Relaxed crystal structures

CuPO3 (Pnma), relaxed in r2SCAN+rVV10:
{"group": "Pnma", "cell": {"a": 4.471, "b": 10.937, "c": 5.338}, "sites": [["Cu", "4a", 0, 0, 0], ["P", "4c", 0.299, 0.25, 0.0745], ["O", "4c", 0.6433, 0.25, 0.1542], ["O", "8d", 0.237, 0.1335, 0.9401]]}

IrPO4 (Cmcm), relaxed in r2SCAN+rVV10:
{"group": "Cmcm", "cell": {"a": 5.153, "b": 7.859, "c": 6.381}, "sites": [["Ir", "4a", 0, 0, 0], ["P", "4c", 0, 0.351, 0.25], ["O", "8f", 0, 0.2559, 0.0458], ["O", "8g", 0.2473, 0.473, 0.25]]}

RuP2O6 (C2/c), relaxed in r2SCAN+rVV10:
{"group": "C2/c", "cell": {"a": 11.529, "b": 8.304, "c": 9.939, "beta": 116.64}, "sites": [["Ru", "4e", 0, 0.4402, 0.25], ["Ru", "4d", 0.25, 0.25, 0.5], ["P", "8f", 0.0151, 0.2366, 0.98], ["P", "8f", 0.1932, 0.007, 0.1956], ["O", "8f", 0.046, 0.2532, 0.4129], ["O", "8f", 0.0409, 0.3782, 0.9102], ["O", "8f", 0.2018, 0.4123, 0.3211], ["O", "8f", 0.2279, 0.0677, 0.3473], ["O", "8f", 0.1497, 0.145, 0.0701], ["O", "8f", 0.0689, 0.8938, 0.1445]]}

RuP4O11 (P-1), relaxed in r2SCAN+rVV10:
{"group": "P-1", "cell": {"a": 5.537, "b": 6.188, "c": 6.847, "alpha": 108.76, "beta": 102.92, "gamma": 107.05}, "sites": [["Ru", "1a", 0, 0, 0], ["P", "2i", 0.0445, 0.2616, 0.6676], ["P", "2i", 0.3512, 0.7343, 0.6809], ["O", "1b", 0, 0, 0.5], ["O", "2i", 0.1084, 0.2901, 0.8966], ["O", "2i", 0.1996, 0.8258, 0.8151], ["O", "2i", 0.2174, 0.7013, 0.4285], ["O", "2i", 0.2812, 0.4448, 0.6366], ["O", "2i", 0.3566, 0.1457, 0.269]]}

MgP4O11 (P-1), relaxed in r2SCAN+rVV10:
{"group": "P-1", "cell": {"a": 5.432, "b": 6.157, "c": 7.057, "alpha": 108.17, "beta": 103.93, "gamma": 103.17}, "sites": [["Mg", "1a", 0, 0, 0], ["P", "2i", 0.0131, 0.2497, 0.656], ["P", "2i", 0.3524, 0.7145, 0.6973], ["O", "1b", 0, 0, 0.5], ["O", "2i", 0.034, 0.2573, 0.8679], ["O", "2i", 0.1949, 0.8242, 0.8179], ["O", "2i", 0.245, 0.7048, 0.4555], ["O", "2i", 0.2619, 0.4261, 0.6448], ["O", "2i", 0.3537, 0.1986, 0.2372]]}

RuP4O11 (P21/c), relaxed in r2SCAN+rVV10:
{"group": "P2_1/c", "cell": {"a": 5.179, "b": 22.527, "c": 7.218, "beta": 107.89}, "sites": [["Ru", "4e", -0.0105, 0.1141, 0.1173], ["P", "4e", 0.3015, 0.5735, 0.8268], ["P", "4e", 0.3078, 0.1765, 0.5381], ["P", "4e", 0.408, 0.5316, 0.2253], ["P", "4e", 0.3893, 0.1983, 0.9579], ["O", "4e", 0.0546, 0.5799, 0.6613], ["O", "4e", 0.0618, 0.1522, 0.3978], ["O", "4e", 0.1892, 0.1889, 0.0634], ["O", "4e", 0.2276, 0.5375, 0.3474], ["O", "4e", 0.2262, 0.5443, 0.9992], ["O", "4e", 0.2346, 0.1929, 0.726], ["O", "4e", 0.3323, 0.0625, 0.2443], ["O", "4e", 0.3546, 0.6659, 0.5034], ["O", "4e", 0.4342, 0.6352, 0.905], ["O", "4e", 0.453, 0.0394, 0.7074], ["O", "4e", 0.4507, 0.2311, 0.4752]]}

IrP3O9 (P-6c2), relaxed in r2SCAN+rVV10:
{"group": "P-6c2", "cell": {"a": 6.556, "c": 9.344}, "sites": [["Ir", "2c", "1/3", "2/3", 0], ["P", "6k", 0.0517, 0.2811, 0.25], ["O", "6k", 0.2402, 0.1947, 0.25], ["O", "12l", 0.0657, 0.4031, 0.1125]]}

RhP2O6 (C2/c), relaxed in r2SCAN:
{"group": "C2/c", "cell": {"a": 10.817, "b": 9.778, "c": 9.799, "beta": 118.39}, "sites": [["Rh", "8f", 0.1285, 0.2475, 0.3172], ["P", "8f", -0.0001, 0.2488, 0.5351], ["P", "4e", 0, 0.5308, 0.25], ["P", "4e", 0, 0.9672, 0.25], ["O", "8f", 0.1283, 0.2942, 0.5232], ["O", "8f", 0.8758, 0.2003, 0.3898], ["O", "8f", 0.125, 0.4526, 0.2649], ["O", "8f", 0.1241, 0.0445, 0.3681], ["O", "8f", 0.9473, 0.3666, 0.6061], ["O", "8f", 0.0561, 0.1353, 0.6656]]}

IrP2O6 (C2/c), relaxed in r2SCAN+rVV10:
{"group": "C2/c", "cell": {"a": 10.692, "b": 9.745, "c": 9.773, "beta": 117.97}, "sites": [["Ir", "8f", 0.1313, 0.2479, 0.3174], ["P", "8f", -0.0039, 0.2488, 0.5338], ["P", "4e", 0, 0.5314, 0.25], ["P", "4e", 0, 0.9672, 0.25], ["O", "8f", 0.1251, 0.2975, 0.5211], ["O", "8f", 0.8708, 0.1981, 0.3902], ["O", "8f", 0.1254, 0.4545, 0.2596], ["O", "8f", 0.1258, 0.0434, 0.3691], ["O", "8f", 0.9422, 0.3655, 0.6058], ["O", "8f", 0.0564, 0.1354, 0.6647]]}

TcP2O6 (C2/c), relaxed in r2SCAN:
{"group": "C2/c", "cell": {"a": 10.554, "b": 9.999, "c": 10.023, "beta": 118.21}, "sites": [["Tc", "8f", 0.1103, 0.2479, 0.3025], ["P", "8f", -0.0011, 0.2496, 0.5394], ["P", "4e", 0, 0.5352, 0.25], ["P", "4e", 0, 0.9623, 0.25], ["O", "8f", 0.1291, 0.2916, 0.5242], ["O", "8f", 0.8723, 0.204, 0.3964], ["O", "8f", 0.1265, 0.4566, 0.2641], ["O", "8f", 0.1263, 0.0399, 0.3625], ["O", "8f", 0.9456, 0.3648, 0.6094], ["O", "8f", 0.0566, 0.1382, 0.6665]]}

PtP2O6 (C2/c), relaxed in r2SCAN:
{"group": "C2/c", "cell": {"a": 10.829, "b": 9.693, "c": 9.701, "beta": 100.94}, "sites": [["Pt", "8f", 0.1298, 0.2499, 0.277], ["P", "8f", -0.0014, 0.2501, 0.5306], ["P", "4e", 0, 0.5308, 0.25], ["P", "4e", 0, 0.9693, 0.25], ["O", "8f", 0.1127, 0.3001, 0.4776], ["O", "8f", 0.8836, 0.2004, 0.4302], ["O", "8f", 0.1145, 0.4544, 0.2241], ["O", "8f", 0.1147, 0.0456, 0.3237], ["O", "8f", 0.9523, 0.3674, 0.6229], ["O", "8f", 0.046, 0.1325, 0.6419]]}

RuP4O11 (P-1), relaxed in r2SCAN+rVV10:
{"group": "P-1", "cell": {"a": 5.083, "b": 6.926, "c": 7.166, "alpha": 54.95, "beta": 81.79, "gamma": 79.65}, "sites": [["Ru", "1a", 0, 0, 0], ["P", "2i", 0.4912, 0.3339, 0.8351], ["P", "2i", 0.6492, 0.1852, 0.2775], ["O", "2i", 0.351, 0.6066, 0.695], ["O", "2i", 0.4432, 0.2739, 0.0931], ["O", "2i", 0.7814, 0.3348, 0.7681], ["O", "2i", 0.327, 0.1922, 0.8144], ["O", "2i", 0.9225, 0.0968, 0.2384], ["O", "1f", 0.5, 0, 0.5]]}

AuPO3 (C2/c), relaxed in r2SCAN+rVV10:
{"group": "C2/c", "cell": {"a": 9.225, "b": 4.484, "c": 14.69, "beta": 95.39}, "sites": [["Au", "8f", 0.4038, 0.2499, 0.0095], ["P", "8f", 0.251, 0.3256, 0.1867], ["O", "8f", 0.393, 0.2587, 0.1488], ["O", "8f", 0.1095, 0.2581, 0.1315], ["O", "8f", 0.2503, 0.6678, 0.2166]]}

AgPO3 (C2/c), relaxed in r2SCAN:
{"group": "C2/c", "cell": {"a": 10.788, "b": 4.452, "c": 12.701, "beta": 107.27}, "sites": [["Ag", "8f", 0.3935, -0.2485, 0.0398], ["P", "8f", 0.2452, 0.1674, 0.173], ["O", "8f", 0.364, 0.133, 0.1373], ["O", "8f", 0.1166, 0.0841, 0.094], ["O", "8f", 0.2368, 0.5078, 0.2096]]}

AuP5O13 (Cc), relaxed in r2SCAN+rVV10:
{"group": "Cc", "cell": {"a": 4.824, "b": 44.347, "c": 9.098, "beta": 89.59}, "sites": [["Au", "4a", 0.2465, 0.7499, 0.1502], ["Au", "4a", 0.2544, 0.752, 0.4635], ["P", "4a", 0.2824, 0.8133, 0.2948], ["P", "4a", 0.7795, 0.853, 0.3335], ["P", "4a", 0.7523, 0.9031, 0.0917], ["P", "4a", 0.2497, 0.9256, 0.2406], ["P", "4a", 0.246, 0.9844, 0.4039], ["P", "4a", 0.7474, 0.0067, 0.2552], ["P", "4a", 0.7466, 0.0647, 0.0889], ["P", "4a", 0.245, 0.0885, 0.2339], ["P", "4a", 0.2904, 0.1492, 0.3694], ["P", "4a", 0.7832, 0.1887, 0.3132], ["O", "4a", 0.2191, 0.7958, 0.1577], ["O", "4a", 0.2692, 0.7984, 0.4431], ["O", "4a", 0.0828, 0.8416, 0.2983], ["O", "4a", 0.5841, 0.8274, 0.2685], ["O", "4a", 0.7255, 0.8615, 0.4842], ["O", "4a", 0.7474, 0.8783, 0.2136], ["O", "4a", 0.7542, 0.8933, 0.9396], ["O", "4a", 0.0002, 0.9244, 0.1313], ["O", "4a", 0.5028, 0.9243, 0.1317], ["O", "4a", 0.2461, 0.9036, 0.3579], ["O", "4a", 0.2485, 0.9604, 0.2768], ["O", "4a", 0.2432, 0.9739, 0.5556], ["O", "4a", -0.0006, 0.0058, 0.3639], ["O", "4a", 0.4953, 0.0056, 0.3658], ["O", "4a", 0.7477, 0.9851, 0.1365], ["O", "4a", 0.745, 0.0415, 0.2191], ["O", "4a", 0.7445, 0.0536, 0.9382], ["O", "4a", -0.0018, 0.0855, 0.1234], ["O", "4a", 0.5017, 0.0864, 0.1272], ["O", "4a", 0.2458, 0.0685, 0.359], ["O", "4a", 0.2316, 0.1237, 0.2544], ["O", "4a", 0.2668, 0.1415, 0.524], ["O", "4a", 0.0886, 0.1747, 0.3117], ["O", "4a", 0.5846, 0.1602, 0.3125], ["O", "4a", 0.7538, 0.204, 0.167], ["O", "4a", 0.7334, 0.2055, 0.4542]]}

AuP5O13 (P21), relaxed in r2SCAN+rVV10:
{"group": "P2_1", "cell": {"a": 4.828, "b": 9.11, "c": 22.086, "beta": 93.6}, "sites": [["Au", "2a", 0.769, 0.1514, 0.4989], ["Au", "2a", 0.7318, 0.4652, 0.5042], ["P", "2a", 0.8556, 0.2964, 0.6243], ["P", "2a", 0.3821, 0.3329, 0.7039], ["P", "2a", 0.4389, 0.0918, 0.805], ["P", "2a", 0.9529, 0.2406, 0.8503], ["P", "2a", 0.9897, 0.4035, 0.9685], ["P", "2a", 0.5029, 0.2548, 0.0133], ["P", "2a", 0.5367, 0.0889, 0.1301], ["P", "2a", 0.0505, 0.2339, 0.1776], ["P", "2a", 0.1296, 0.3694, 0.3], ["P", "2a", 0.6449, 0.3135, 0.379], ["O", "2a", 0.9147, 0.1617, 0.588], ["O", "2a", 0.8561, 0.4458, 0.5954], ["O", "2a", 0.5635, 0.2668, 0.6528], ["O", "2a", 0.0728, 0.2986, 0.6808], ["O", "2a", 0.4401, 0.4833, 0.7212], ["O", "2a", 0.4272, 0.2133, 0.7551], ["O", "2a", 0.4335, 0.9398, 0.7854], ["O", "2a", 0.6996, 0.1324, 0.8477], ["O", "2a", 0.202, 0.1307, 0.8477], ["O", "2a", 0.9432, 0.3577, 0.806], ["O", "2a", 0.9754, 0.2767, 0.9202], ["O", "2a", 0.9852, 0.555, 0.9475], ["O", "2a", 0.7541, 0.3645, 0.0114], ["O", "2a", 0.2501, 0.3641, 0.0113], ["O", "2a", 0.4909, 0.1363, 0.9698], ["O", "2a", 0.5227, 0.2187, 0.0832], ["O", "2a", 0.5267, 0.9382, 0.1079], ["O", "2a", 0.3058, 0.1279, 0.1738], ["O", "2a", 0.8017, 0.1229, 0.1716], ["O", "2a", 0.0401, 0.3586, 0.1372], ["O", "2a", 0.0559, 0.2552, 0.2485], ["O", "2a", 0.1027, 0.524, 0.285], ["O", "2a", 0.4289, 0.3124, 0.3222], ["O", "2a", 0.9422, 0.3106, 0.3509], ["O", "2a", 0.6182, 0.1682, 0.4102], ["O", "2a", 0.6081, 0.455, 0.4126]]}

AuP5O13 (Pc), relaxed in r2SCAN+rVV10:
{"group": "Pc", "cell": {"a": 4.821, "b": 21.639, "c": 9.141, "beta": 89.31}, "sites": [["Au", "2a", 0.9962, 0.4995, 0.1761], ["Au", "2a", 0.4979, 0.5036, 0.4466], ["P", "2a", 0.2844, 0.6179, 0.295], ["P", "2a", 0.7723, 0.6987, 0.3322], ["P", "2a", 0.7587, 0.8019, 0.0922], ["P", "2a", 0.2535, 0.8482, 0.2395], ["P", "2a", 0.2462, 0.9683, 0.4029], ["P", "2a", 0.7481, 0.0141, 0.2547], ["P", "2a", 0.7447, 0.133, 0.0889], ["P", "2a", 0.2414, 0.1809, 0.2342], ["P", "2a", 0.2867, 0.3032, 0.3775], ["P", "2a", 0.7731, 0.3854, 0.3224], ["O", "2a", 0.2098, 0.581, 0.1624], ["O", "2a", 0.295, 0.587, 0.4421], ["O", "2a", 0.0785, 0.6748, 0.3085], ["O", "2a", 0.5795, 0.6484, 0.2567], ["O", "2a", 0.7004, 0.7148, 0.4813], ["O", "2a", 0.7602, 0.7522, 0.2158], ["O", "2a", 0.7632, 0.7809, 0.9415], ["O", "2a", 0.005, 0.8462, 0.1304], ["O", "2a", 0.5074, 0.8453, 0.1306], ["O", "2a", 0.2491, 0.8033, 0.3564], ["O", "2a", 0.2514, 0.9195, 0.2759], ["O", "2a", 0.2401, 0.9466, 0.5537], ["O", "2a", 1.0005, 0.0123, 0.3622], ["O", "2a", 0.4969, 0.0118, 0.3662], ["O", "2a", 0.7482, 0.9698, 0.1366], ["O", "2a", 0.7431, 0.0853, 0.2183], ["O", "2a", 0.7418, 0.1104, 0.9388], ["O", "2a", 0.9981, 0.1753, 0.1224], ["O", "2a", 0.5015, 0.178, 0.1289], ["O", "2a", 0.243, 0.139, 0.357], ["O", "2a", 0.2212, 0.2529, 0.2593], ["O", "2a", 0.2861, 0.2851, 0.5304], ["O", "2a", 0.0711, 0.3551, 0.3395], ["O", "2a", 0.567, 0.3287, 0.3077], ["O", "2a", 0.7766, 0.4184, 0.1781], ["O", "2a", 0.7024, 0.4203, 0.4596]]}
